Relaxed surfaces of MgAlH5 (P21/c)

Miller indices refer to the conventional cell with roughly a = 4.7 Å, b = 8.7 Å, c = 6.5 Å, beta = 109.8°. A slab's termination, or an adsorbate's site, needn't be the most stable one. Unless it was free, the lattice is the bulk crystal's, which may come from another functional.

A (10-4) slab (28 Al, 140 H and 28 Mg atoms), relaxed in r2SCAN with the first 84 atoms held:
196
Lattice="8.7916 0 0 0 17.8297 0 0 0 24.7849" pbc="T T F"
H 1.212 0.947 10.545
H 7.976 3.986 10.457
H 7.732 6.304 10.542
H 3.427 7.436 10.532
H 3.184 9.862 10.545
H 5.211 12.901 10.457
H 5.456 15.219 10.542
H 0.969 16.351 10.532
H 6.125 0.661 10.734
Mg 0.136 2.428 10.719
Al 6.639 4.944 10.726
H 7.063 9.576 10.734
Mg 4.26 11.343 10.719
Al 6.549 13.859 10.726
Mg 4.532 2.183 10.769
H 1.729 3.95 10.755
Al 2.153 8.582 10.762
Mg 8.656 11.098 10.769
H 2.667 12.865 10.755
Al 2.243 17.497 10.762
H 5.608 3.664 10.944
H 1.06 7.222 10.946
H 7.58 12.579 10.944
H 3.336 16.137 10.946
H 3.58 0.625 11.032
H 5.365 6.09 10.957
H 0.816 9.54 11.032
H 7.822 15.005 10.957
H 5.211 8.461 12.105
H 7.976 17.376 12.105
H 7.732 1.864 12.191
H 3.427 2.996 12.18
H 3.184 5.422 12.193
H 5.456 10.779 12.191
H 0.969 11.91 12.18
H 1.212 14.337 12.193
Al 6.639 0.504 12.375
Al 2.153 4.142 12.41
H 7.063 5.135 12.382
Mg 8.656 6.658 12.417
Mg 4.26 6.903 12.368
H 2.667 8.425 12.403
Al 6.549 9.419 12.375
Al 2.243 13.056 12.41
H 6.125 14.05 12.382
Mg 4.532 15.572 12.417
Mg 0.136 15.818 12.368
H 1.729 17.34 12.403
H 5.365 1.65 12.605
H 1.06 2.782 12.594
H 7.58 8.139 12.592
H 7.822 10.565 12.605
H 3.336 11.696 12.594
H 5.608 17.053 12.592
H 0.816 5.1 12.68
H 3.58 14.015 12.68
H 3.184 0.982 13.841
H 5.211 4.02 13.753
H 5.456 6.339 13.839
H 0.969 7.47 13.828
H 1.212 9.896 13.841
H 7.976 12.935 13.753
H 7.732 15.253 13.839
H 3.427 16.385 13.828
H 7.063 0.695 14.03
Mg 4.26 2.463 14.016
Al 6.549 4.979 14.023
H 6.125 9.61 14.03
Mg 0.136 11.377 14.016
Al 6.639 13.893 14.023
Mg 8.656 2.217 14.066
H 2.667 3.985 14.051
Al 2.243 8.616 14.059
Mg 4.532 11.132 14.066
H 1.729 12.899 14.051
Al 2.153 17.531 14.059
H 7.58 3.698 14.24
H 3.336 7.256 14.243
H 5.608 12.613 14.24
H 1.06 16.171 14.243
H 0.816 0.659 14.328
H 7.822 6.125 14.253
H 3.58 9.574 14.328
H 5.365 15.039 14.253
H 5.372 3.696 6.887
H 7.815 12.611 6.887
H 1.075 0.942 7.058
H 3.425 0.989 7.075
H 7.688 3.648 7.133
H 1.063 7.512 7.125
H 0.971 9.903 7.075
H 3.32 9.857 7.058
H 5.499 12.562 7.133
H 3.333 16.427 7.125
H 6.993 0.848 7.393
H 2.656 3.772 7.43
H 5.323 6.04 7.358
H 6.194 9.763 7.393
H 1.74 12.687 7.43
H 7.865 14.955 7.358
Al 6.484 4.848 7.501
Al 2.134 8.696 7.531
Al 6.703 13.762 7.501
Al 2.262 17.611 7.531
H 7.707 5.971 7.55
H 5.48 14.886 7.55
Mg 8.477 2.053 7.705
Mg 4.126 2.568 7.707
Mg 4.711 10.968 7.705
Mg 0.27 11.483 7.707
H 3.382 7.611 7.766
H 1.014 16.526 7.766
H 8.02 8.468 8.733
H 5.168 17.383 8.733
H 1.167 5.381 8.812
H 3.229 14.296 8.812
H 0.904 2.932 8.903
Mg 0.027 6.818 8.859
H 3.492 11.846 8.903
Mg 4.368 15.733 8.859
Al 6.514 0.485 9.009
H 5.434 1.906 8.967
Al 2.205 4.109 9.044
Mg 4.441 6.699 9.017
Al 6.674 9.4 9.009
H 7.754 10.821 8.967
Al 2.191 13.024 9.044
Mg 8.747 15.614 9.017
H 6.164 4.696 9.091
H 1.653 8.696 9.109
H 7.024 13.611 9.091
H 2.743 17.611 9.109
H 5.647 8.111 9.249
H 7.541 17.025 9.249
H 3.555 5.073 9.341
H 0.84 13.988 9.341
H 7.787 1.622 9.423
H 3.252 2.725 9.431
H 5.401 10.536 9.423
H 1.143 11.64 9.431
H 5.539 1.921 15.354
H 1.005 3.024 15.362
H 7.951 8.487 15.444
H 7.648 10.836 15.354
H 3.391 11.939 15.362
H 5.236 17.402 15.444
H 1.251 5.45 15.536
H 3.145 14.365 15.536
Al 6.587 0.537 15.741
H 6.049 4.864 15.675
H 1.768 8.865 15.694
Al 6.601 9.451 15.741
H 7.139 13.779 15.675
H 2.628 17.779 15.694
H 3.358 2.739 15.818
Al 2.278 4.16 15.776
Mg 0.045 6.862 15.768
H 1.038 11.654 15.818
Al 2.118 13.075 15.776
Mg 4.351 15.776 15.768
H 7.887 1.714 15.882
Mg 4.423 6.742 15.926
H 5.3 10.629 15.882
Mg 8.764 15.657 15.926
H 5.562 8.18 15.973
H 7.625 17.095 15.973
H 3.624 5.092 16.052
H 0.772 14.007 16.052
H 7.778 5.949 17.018
H 5.41 14.864 17.018
Mg 4.666 2.078 17.078
Mg 0.315 2.592 17.08
Mg 8.522 10.992 17.078
Mg 4.081 11.507 17.08
H 3.311 7.589 17.235
H 1.085 16.504 17.235
Al 6.53 4.864 17.254
Al 2.088 8.713 17.284
Al 6.657 13.779 17.254
Al 2.308 17.628 17.284
H 6.136 0.874 17.354
H 1.799 3.798 17.392
H 0.927 7.52 17.427
H 7.052 9.789 17.354
H 2.597 12.712 17.392
H 3.469 16.435 17.427
H 1.104 0.998 17.652
H 5.367 3.657 17.71
H 7.716 3.704 17.727
H 5.458 6.049 17.66
H 3.292 9.913 17.652
H 5.471 12.619 17.727
H 7.821 12.572 17.71
H 7.729 14.964 17.66
H 3.42 0.95 17.898
H 0.976 9.864 17.898

A (10-4) slab (28 Al, 140 H and 28 Mg atoms), relaxed in r2SCAN with the first 96 atoms held:
196
Lattice="8.7916 0 0 0 17.8297 0 0 0 26.4332" pbc="T T F"
H 7.063 0.627 10.734
Mg 4.26 2.394 10.719
Al 6.549 4.91 10.726
H 6.125 9.542 10.734
Mg 0.136 11.309 10.719
Al 6.639 13.825 10.726
Mg 8.656 2.149 10.769
H 2.667 3.916 10.755
Al 2.243 8.548 10.762
Mg 4.532 11.064 10.769
H 1.729 12.831 10.755
Al 2.153 17.462 10.762
H 7.58 3.63 10.944
H 3.336 7.188 10.946
H 5.608 12.545 10.944
H 1.06 16.103 10.946
H 0.816 0.591 11.032
H 7.822 6.056 10.957
H 3.58 9.506 11.032
H 5.365 14.971 10.957
H 7.976 8.427 12.105
H 5.211 17.341 12.105
H 5.456 1.83 12.191
H 0.969 2.961 12.18
H 1.212 5.388 12.193
H 7.732 10.745 12.191
H 3.427 11.876 12.18
H 3.184 14.302 12.193
Al 6.549 0.47 12.375
Al 2.243 4.107 12.41
H 6.125 5.101 12.382
Mg 4.532 6.623 12.417
Mg 0.136 6.869 12.368
H 1.729 8.391 12.403
Al 6.639 9.385 12.375
Al 2.153 13.022 12.41
H 7.063 14.016 12.382
Mg 8.656 15.538 12.417
Mg 4.26 15.783 12.368
H 2.667 17.306 12.403
H 7.822 1.616 12.605
H 3.336 2.747 12.594
H 5.608 8.104 12.592
H 5.365 10.531 12.605
H 1.06 11.662 12.594
H 7.58 17.019 12.592
H 3.58 5.065 12.68
H 0.816 13.98 12.68
H 1.212 0.947 13.841
H 7.976 3.986 13.753
H 7.732 6.304 13.839
H 3.427 7.436 13.828
H 3.184 9.862 13.841
H 5.211 12.901 13.753
H 5.456 15.219 13.839
H 0.969 16.351 13.828
H 6.125 0.661 14.03
Mg 0.136 2.428 14.016
Al 6.639 4.944 14.023
H 7.063 9.576 14.03
Mg 4.26 11.343 14.016
Al 6.549 13.859 14.023
Mg 4.532 2.183 14.066
H 1.729 3.95 14.051
Al 2.153 8.582 14.059
Mg 8.656 11.098 14.066
H 2.667 12.865 14.051
Al 2.243 17.497 14.059
H 5.608 3.664 14.24
H 1.06 7.222 14.243
H 7.58 12.579 14.24
H 3.336 16.137 14.243
H 3.58 0.625 14.328
H 5.365 6.09 14.253
H 0.816 9.54 14.328
H 7.822 15.005 14.253
H 5.211 8.461 15.401
H 7.976 17.376 15.401
H 7.732 1.864 15.487
H 3.427 2.996 15.477
H 3.184 5.422 15.489
H 5.456 10.779 15.487
H 0.969 11.91 15.477
H 1.212 14.337 15.489
Al 6.639 0.504 15.671
Al 2.153 4.142 15.707
H 7.063 5.135 15.679
Mg 8.656 6.658 15.714
Mg 4.26 6.903 15.664
H 2.667 8.425 15.7
Al 6.549 9.419 15.671
Al 2.243 13.056 15.707
H 6.125 14.05 15.679
Mg 4.532 15.572 15.714
Mg 0.136 15.818 15.664
H 1.729 17.34 15.7
H 6.149 5.757 6.316
H 1.809 16.613 6.348
H 8.042 3.602 6.849
H 3.556 0.966 6.97
Al 6.993 4.829 7.289
H 6.281 0.725 7.418
H 1.243 0.958 7.353
H 5.739 3.583 7.384
Al 2.484 17.561 7.432
H 1.85 3.839 7.455
H 8.335 5.913 7.524
Mg 4.87 2.038 7.725
Mg 0.466 2.52 7.743
H 3.785 16.611 7.958
H 1.157 11.942 8.596
H 8.07 17.189 8.632
H 3.544 5.355 8.715
H 5.445 8.178 8.707
H 3.469 14.054 8.75
H 5.463 10.565 8.814
H 7.872 1.77 8.949
H 3.532 2.892 8.908
H 7.749 8.215 8.882
H 1.131 14.324 8.876
Al 6.755 0.388 9.007
Al 2.344 4.169 9.035
H 6.832 5.03 8.999
H 1.746 17.235 9.025
H 2.614 8.219 9.089
Al 6.593 9.421 9.147
H 6.294 14.226 9.058
Mg 8.691 6.61 9.205
Al 2.265 12.981 9.157
Mg 4.676 15.482 9.201
Mg 4.139 7.033 9.263
Mg 0.121 15.731 9.329
H 1.17 5.275 9.433
H 7.833 10.515 9.367
H 5.8 16.941 9.391
H 5.452 1.538 9.45
H 1.123 2.881 9.483
H 3.42 11.821 9.501
H 3.188 0.893 10.459
H 5.214 3.95 10.496
H 8.037 12.927 10.509
H 3.404 16.282 10.546
H 5.459 6.285 10.579
H 0.909 7.432 10.609
H 1.232 9.848 10.563
H 7.716 15.26 10.696
H 1.076 2.706 15.737
H 7.883 10.534 15.824
H 5.387 1.684 15.887
H 0.755 5.04 15.924
H 7.559 8.119 15.87
H 3.332 11.681 15.854
H 3.578 14.016 15.937
H 5.603 17.074 15.974
H 5.372 6.146 16.932
H 2.992 1.025 17.042
H 7.622 12.692 17.001
H 7.669 15.086 16.95
H 3.339 16.428 16.983
Mg 8.67 2.236 17.105
H 0.959 7.452 17.066
Mg 4.115 2.485 17.232
Mg 4.653 10.934 17.17
Mg 0.1 11.356 17.229
Al 6.527 4.986 17.276
Al 2.199 8.545 17.286
H 6.177 9.747 17.344
H 7.046 0.731 17.408
H 2.498 3.74 17.375
H 1.96 12.937 17.434
Al 6.448 13.798 17.399
Al 2.036 17.578 17.426
H 5.259 15.075 17.526
H 0.919 16.197 17.484
H 7.661 3.643 17.558
H 3.328 7.402 17.619
H 1.042 9.752 17.551
H 5.322 3.913 17.683
H 3.346 9.789 17.726
H 5.247 12.612 17.718
H 0.721 0.777 17.801
H 7.634 6.024 17.837
H 5.007 1.356 18.475
Mg 8.326 15.446 18.69
Mg 3.922 15.929 18.709
H 0.457 12.053 18.91
Al 6.308 0.405 19.001
H 6.941 14.128 18.978
H 3.053 14.384 19.049
H 2.51 17.241 19.015
Al 1.799 13.138 19.144
H 7.549 17.009 19.081
H 5.236 17 19.463
H 0.749 14.364 19.584
H 6.983 1.354 20.085
H 2.643 12.209 20.117

A (001) slab (8 Al, 40 H and 8 Mg atoms), relaxed in r2SCAN:
56
Lattice="4.7364 0 0 0 8.7916 0 0 0 26.6599" pbc="T T F"
H 4.175 3.329 7.19
H 3.878 1.001 7.695
Al 0.362 2.16 7.922
H 1.428 0.912 8
H 1.666 3.293 7.991
H 1.764 7.021 8.054
Mg 2.799 8.618 8.74
Mg 3.105 4.162 8.763
H 4.556 5.334 8.784
H 4.322 7.692 9.238
H 4.584 2.717 9.406
Al 0.81 6.58 9.407
H 2.004 5.372 9.863
H 3.042 1.006 10.306
H 1.758 7.794 10.253
H 2.761 3.331 10.621
Al 4.065 2.214 10.986
H 0.26 6.14 11.083
H 0.589 1.16 11.155
H 0.157 3.535 11.555
Mg 1.956 0.12 11.831
Mg 1.67 4.569 11.754
H 3.55 8.013 12.076
H 3.314 1.716 12.43
H 3.006 5.646 12.398
Al 4.325 6.637 12.594
H 0.943 7.7 12.963
H 0.533 5.348 13.256
H 1.973 3.444 13.404
H 1.563 1.091 13.697
Al 2.918 2.155 14.066
H 3.928 7.076 14.23
H 4.237 3.145 14.262
H 3.693 0.778 14.584
Mg 0.55 8.671 14.829
Mg 0.836 4.222 14.906
H 2.35 5.256 15.105
H 1.917 7.632 15.505
H 2.247 2.652 15.577
Al 3.178 6.577 15.674
H 4.481 5.46 16.039
H 0.748 0.997 16.407
H 4.2 7.786 16.354
H 0.502 3.42 16.797
Al 1.697 2.212 17.253
H 2.658 6.075 17.253
H 2.921 1.099 17.421
Mg 4.444 0.173 17.92
H 2.686 3.458 17.876
Mg 4.137 4.63 17.897
H 0.742 1.771 18.606
H 0.84 5.499 18.669
Al 2.144 6.632 18.738
H 1.078 7.879 18.659
H 3.365 7.791 18.965
H 3.067 5.463 19.47

A (10-2) slab (16 Al, 80 H and 16 Mg atoms), relaxed in r2SCAN:
112
Lattice="8.7916 0 0 0 9.5369 0 0 0 26.708" pbc="T T F"
H 7.844 2.521 7.45
H 5.344 7.29 7.45
H 5.444 2.452 7.582
H 7.744 7.221 7.582
H 7.817 0.19 7.704
H 5.37 4.958 7.704
Al 6.671 1.379 7.957
Al 6.517 6.147 7.957
H 1.682 0.037 8.119
H 2.714 4.806 8.119
H 5.487 0.212 8.253
H 7.7 4.98 8.253
Mg 4.261 3.675 8.662
Mg 0.135 8.444 8.662
H 3.22 2.09 8.828
H 1.176 6.858 8.828
Mg 8.565 3.481 8.921
Mg 4.622 8.249 8.921
H 0.85 2.063 9.41
H 3.546 6.832 9.41
Al 2.123 0.974 9.483
H 7.06 1.759 9.51
Al 2.273 5.742 9.483
H 6.128 6.528 9.51
H 0.977 4.644 9.87
H 3.419 9.412 9.87
H 5.479 3.613 10.224
H 7.708 8.382 10.224
H 3.377 4.656 10.345
H 1.019 9.424 10.345
H 7.797 3.559 10.73
H 5.391 8.328 10.73
H 5.154 1.451 11.048
Al 6.506 2.408 10.991
H 8.033 6.219 11.048
Al 6.681 7.176 10.991
H 2.633 1.54 11.137
H 1.763 6.308 11.137
H 7.515 1.299 11.691
H 5.672 6.067 11.691
Mg 4.2 0.08 11.773
Mg 0.196 4.848 11.773
Mg 4.53 4.623 11.897
Mg 8.658 9.391 11.897
H 1.173 3.354 12.089
H 3.223 8.122 12.089
H 6.114 3.259 12.41
H 7.074 8.027 12.41
Al 2.238 2.227 12.658
H 3.555 3.247 12.656
Al 2.157 6.996 12.658
H 0.841 8.015 12.656
H 0.965 1.094 12.884
H 3.431 5.863 12.884
H 3.334 1.032 13.338
H 1.062 5.801 13.338
H 5.458 0.057 13.37
H 7.73 4.826 13.37
H 5.361 4.764 13.824
H 7.826 9.532 13.824
H 7.951 2.611 14.052
Al 6.634 3.631 14.05
H 5.236 7.38 14.052
Al 6.553 8.399 14.05
H 1.718 2.6 14.298
H 2.678 7.368 14.298
H 5.569 2.504 14.619
H 7.619 7.273 14.619
Mg 0.134 1.235 14.811
Mg 4.262 6.004 14.811
Mg 4.592 1.01 14.935
Mg 8.595 5.778 14.935
H 3.12 4.559 15.017
H 1.276 9.328 15.017
H 7.029 4.319 15.571
H 6.158 9.087 15.571
Al 2.111 3.45 15.717
H 0.758 4.407 15.66
Al 2.285 8.219 15.717
H 3.637 9.176 15.66
H 3.401 2.299 15.978
H 0.995 7.067 15.978
H 7.772 1.202 16.363
H 5.415 5.971 16.363
H 1.083 2.245 16.484
H 3.313 7.013 16.484
H 5.372 1.214 16.838
H 7.815 5.983 16.838
Al 6.669 0.116 17.225
H 2.664 4.099 17.198
Al 6.519 4.884 17.225
H 1.732 8.867 17.198
H 5.246 3.795 17.298
H 7.941 8.563 17.298
Mg 4.169 2.377 17.787
Mg 0.226 7.146 17.787
H 7.616 3.768 17.88
H 5.571 8.537 17.88
Mg 8.657 2.183 18.046
Mg 4.531 6.951 18.046
H 3.305 0.878 18.455
H 1.091 5.646 18.455
H 7.11 1.053 18.589
H 6.077 5.821 18.589
Al 2.275 4.479 18.751
Al 2.121 9.248 18.751
H 0.975 0.9 19.004
H 3.421 5.668 19.004
H 1.048 3.406 19.126
H 3.348 8.174 19.126
H 3.448 3.337 19.258
H 0.948 8.105 19.258

A (010) slab (8 Al, 40 H and 8 Mg atoms), relaxed in r2SCAN:
56
Lattice="4.7364 0 0 -2.2303 6.2049 0 0 0 32.1755" pbc="T T F"
H -0.313 1.209 7.966
H 2.345 3.258 8.106
H 2.221 0.444 8.508
Mg 1.07 2.141 8.676
H -0.138 3.712 8.758
H 2.432 5.347 9.092
Al 3.687 0.517 9.3
Al 3.117 3.827 9.501
H 3.155 2.066 9.982
H 0.536 1.173 10.27
H 1.6 3.503 10.482
H 0.845 6.179 10.788
H -1.023 4.276 10.991
Mg 1.923 1.531 11.573
Mg 0.599 4.568 11.805
H 3.469 1.838 12.543
H -0.632 6.159 12.632
H 0.884 2.738 12.716
H 1.854 5.283 12.951
H -0.84 4.066 13.43
Al -0.453 2.448 13.857
Al -1.573 5.547 13.938
H 0.267 0.965 14.361
H 3.03 2.226 14.918
H -0.212 5.865 15.011
H 0.575 3.069 15.098
H 2.392 4.973 15.301
Mg 1.687 1.526 15.958
Mg 0.819 4.678 16.217
H 0.114 1.232 16.875
H 1.931 3.136 17.077
H 2.718 0.339 17.165
H -0.524 3.979 17.258
H 2.239 5.239 17.814
Al 4.079 0.658 18.237
Al 2.959 3.757 18.318
H 3.346 2.139 18.745
H 0.652 0.922 19.224
H 3.138 0.046 19.543
H 1.622 3.467 19.46
H -0.963 4.366 19.633
Mg 1.907 1.637 20.37
Mg 0.583 4.674 20.602
H 3.529 1.929 21.184
H 1.661 0.025 21.387
H 0.906 2.702 21.693
H 1.97 5.032 21.905
H -0.649 4.139 22.194
Al -0.611 2.378 22.675
Al -1.181 5.688 22.876
H 0.074 0.858 23.084
H 2.644 2.493 23.417
Mg 1.436 4.064 23.5
H 0.285 5.761 23.668
H 0.161 2.947 24.07
H 2.819 4.996 24.209

A (11-1) slab (12 Al, 60 H and 12 Mg atoms), relaxed in r2SCAN with the first 34 atoms held:
84
Lattice="6.6918 0 0 -1.7737 9.8275 0 0 0 25.9817" pbc="T T F"
Al 6.34 1.621 10.837
H 0.591 0.172 10.887
H 5.495 3.052 10.964
H 1.197 4.813 11.089
Al 0.352 6.244 11.216
H -0.591 7.693 11.166
H 5.233 0.615 11.7
H 1.262 9.425 11.693
Mg 2.052 3.368 11.852
H 5.691 5.43 11.898
H 3.642 4.513 12.032
Mg 4.511 8.525 11.973
H 3.179 1.969 12.245
H 0.429 2.094 12.336
H 1.054 6.679 12.654
H 3.804 6.826 12.699
Al 3.881 0.559 12.761
Al 4.584 5.344 13.22
H 2.888 8.904 13.283
H -1.054 9.051 13.328
H 1.345 3.809 13.646
H 5.286 3.933 13.737
H 4.823 1.389 13.949
Mg 2.181 7.205 14.008
H 2.774 0.472 14.084
Mg -0.278 2.534 14.13
H 3.232 5.288 14.281
H 5.429 6.305 14.289
H 0.591 8.037 14.815
Al -0.352 9.486 14.766
H 0.577 1.089 14.893
H 2.97 2.85 15.018
Al 2.125 4.282 15.144
H 1.183 5.73 15.095
H -0.92 7.8 6.141
H 4.138 9.577 7.323
Al 5.045 8.228 7.474
H 3.632 1.778 7.695
H 3.787 7.189 7.838
H 1.578 3.225 7.908
H 1.758 6.065 8.334
Mg 4.597 0.39 8.515
H 1.5 0.7 8.474
H 5.601 4.044 8.47
H 1.802 8.599 8.603
Mg 0.649 4.584 8.73
Al 2.392 2.069 8.823
H -0.76 8.124 8.81
Al 2.73 7.164 9.234
H 5.899 1.302 9.308
H 3.092 3.353 9.802
H -0.382 5.817 9.777
H 3.306 0.963 9.867
H 3.66 5.983 9.933
Mg 0.317 9.213 10.016
Mg 4.656 4.442 10.064
H 3.604 8.395 10.12
H 1.093 2.458 10.176
H 1.528 7.236 10.437
H -1.528 8.494 15.545
H 0.68 3.445 15.805
Mg 3.81 1.46 15.918
H 3.088 7.335 15.861
Mg -0.317 6.517 15.965
H 3.032 9.747 16.048
H 5.16 4.939 16.115
H 2.155 0.085 16.205
H 5.373 2.55 16.18
H 2.567 4.6 16.674
Al 3.962 8.566 16.748
Al -0.619 3.834 17.159
H 0.76 7.606 17.171
Mg 1.125 1.318 17.252
H 4.89 7.131 17.378
H 2.864 1.859 17.512
H 0.274 5.202 17.507
Mg 3.868 5.512 17.467
H 4.934 9.665 17.648
H 0.196 2.677 18.074
H 2.905 8.541 18.144
H 4.833 4.124 18.287
Al 1.647 7.501 18.508
H 2.554 6.153 18.659
H 0.92 7.929 19.841
